Relaxed structures: FrKCl2

In FrKCl2, a fraction x of the Cl atoms was replaced by Br. Every composition used one cell of 8 atoms with 4 of these sites, and the atoms and the lattice relaxed.

FrKCl2 (started in R-3m), relaxed in mBEEF (VASP):
{"group": "C2/m", "cell": {"a": 8.218, "b": 4.745, "c": 8.369, "beta": 109.11}, "sites": [["Cl", "4i", 0.2388, 0, 0.7163], ["Fr", "2a", 0, 0, 0], ["K", "2d", 0, 0.5, 0.5]]}

FrKCl2 (started in R-3m), relaxed in HSE12 (VASP):
{"group": "C2/m", "cell": {"a": 8.211, "b": 4.74, "c": 8.364, "beta": 109.11}, "sites": [["Cl", "4i", 0.2397, 0, 0.719], ["Fr", "2a", 0, 0, 0], ["K", "2d", 0, 0.5, 0.5]]}

Fr2K2BrCl3 (Pm), relaxed in PBEsol (our DFT code):
{"group": "Pm", "cell": {"a": 8.168, "b": 4.713, "c": 8.325, "beta": 109.07}, "sites": [["Br", "1a", 0.7614, 0, 0.2839], ["Cl", "1a", 0.2399, 0, 0.7176], ["Cl", "1b", 0.2596, 0.5, 0.2794], ["Cl", "1b", 0.7393, 0.5, 0.7202], ["Fr", "1a", 0.003, 0, 0.9956], ["Fr", "1b", 0.493, 0.5, 0.9926], ["K", "1a", 0.4946, 0, 0.503], ["K", "1b", 0.0091, 0.5, 0.5077]]}

Fr2K2BrCl3 (Pm), relaxed in HSE06 (VASP):
{"group": "Pm", "cell": {"a": 8.326, "b": 4.806, "c": 8.468, "beta": 109.14}, "sites": [["Br", "1a", 0.76, 0, 0.2812], ["Cl", "1a", 0.2392, 0, 0.717], ["Cl", "1b", 0.2604, 0.5, 0.2806], ["Cl", "1b", 0.7405, 0.5, 0.7228], ["Fr", "1a", 0.0043, 0, 0.9968], ["Fr", "1b", 0.4917, 0.5, 0.9919], ["K", "1a", 0.4957, 0, 0.5035], ["K", "1b", 0.008, 0.5, 0.5063]]}

FrKBrCl (P2/m), relaxed in PBEsol (our DFT code):
{"group": "P2/m", "cell": {"a": 8.276, "b": 4.776, "c": 8.425, "beta": 109.11}, "sites": [["Br", "2n", 0.261, 0.5, 0.284], ["Cl", "2m", 0.2405, 0, 0.7227], ["Fr", "1a", 0, 0, 0], ["Fr", "1e", 0.5, 0.5, 0], ["K", "1f", 0, 0.5, 0.5], ["K", "1g", 0.5, 0, 0.5]]}

FrKBrCl (P2/m), relaxed in mBEEF (VASP):
{"group": "P2/m", "cell": {"a": 8.427, "b": 4.864, "c": 8.568, "beta": 109.12}, "sites": [["Br", "2n", 0.2612, 0.5, 0.2851], ["Cl", "2m", 0.2393, 0, 0.7195], ["Fr", "1a", 0, 0, 0], ["Fr", "1e", 0.5, 0.5, 0], ["K", "1f", 0, 0.5, 0.5], ["K", "1g", 0.5, 0, 0.5]]}

FrKBrCl (P2/m), relaxed in r2SCAN+D3(BJ) (our DFT code):
{"group": "P2/m", "cell": {"a": 8.263, "b": 4.768, "c": 8.528, "beta": 108.82}, "sites": [["Br", "2n", 0.262, 0.5, 0.2868], ["Cl", "2m", 0.2391, 0, 0.7182], ["Fr", "1a", 0, 0, 0], ["Fr", "1e", 0.5, 0.5, 0], ["K", "1f", 0, 0.5, 0.5], ["K", "1g", 0.5, 0, 0.5]]}

FrKBrCl (P2/m), relaxed in HSE12 (VASP):
{"group": "P2/m", "cell": {"a": 8.428, "b": 4.864, "c": 8.562, "beta": 109.16}, "sites": [["Br", "2n", 0.2606, 0.5, 0.2832], ["Cl", "2m", 0.2404, 0, 0.7234], ["Fr", "1a", 0, 0, 0], ["Fr", "1e", 0.5, 0.5, 0], ["K", "1f", 0, 0.5, 0.5], ["K", "1g", 0.5, 0, 0.5]]}

FrKBrCl (P2/m), relaxed in HSE06 (VASP):
{"group": "P2/m", "cell": {"a": 8.441, "b": 4.872, "c": 8.571, "beta": 109.18}, "sites": [["Br", "2n", 0.2606, 0.5, 0.2832], ["Cl", "2m", 0.2404, 0, 0.7235], ["Fr", "1a", 0, 0, 0], ["Fr", "1e", 0.5, 0.5, 0], ["K", "1f", 0, 0.5, 0.5], ["K", "1g", 0.5, 0, 0.5]]}

Fr2K2Br3Cl (Pm), relaxed in PBEsol (our DFT code):
{"group": "Pm", "cell": {"a": 8.356, "b": 4.822, "c": 8.504, "beta": 109.09}, "sites": [["Br", "1a", 0.2395, 0, 0.7197], ["Br", "1b", 0.2611, 0.5, 0.2828], ["Br", "1b", 0.7399, 0.5, 0.7183], ["Cl", "1a", 0.7592, 0, 0.2784], ["Fr", "1a", 0.997, 0, 0.0044], ["Fr", "1b", 0.5068, 0.5, 0.0073], ["K", "1a", 0.5053, 0, 0.4967], ["K", "1b", 0.9912, 0.5, 0.4923]]}

Fr2K2Br3Cl (Pm), relaxed in HSE06 (VASP):
{"group": "Pm", "cell": {"a": 8.523, "b": 4.921, "c": 8.657, "beta": 109.17}, "sites": [["Br", "1a", 0.2407, 0, 0.7224], ["Br", "1b", 0.2596, 0.5, 0.2802], ["Br", "1b", 0.7391, 0.5, 0.7175], ["Cl", "1a", 0.7599, 0, 0.2791], ["Fr", "1a", 0.9953, 0, 0.0031], ["Fr", "1b", 0.5081, 0.5, 0.008], ["K", "1a", 0.5042, 0, 0.4959], ["K", "1b", 0.9929, 0.5, 0.4939]]}

FrKBr2 (started in R-3m), relaxed in HSE12 (VASP):
{"group": "C2/m", "cell": {"a": 8.598, "b": 4.965, "c": 8.753, "beta": 109.14}, "sites": [["Br", "4i", 0.2401, 0, 0.7202], ["Fr", "2a", 0, 0, 0], ["K", "2d", 0, 0.5, 0.5]]}
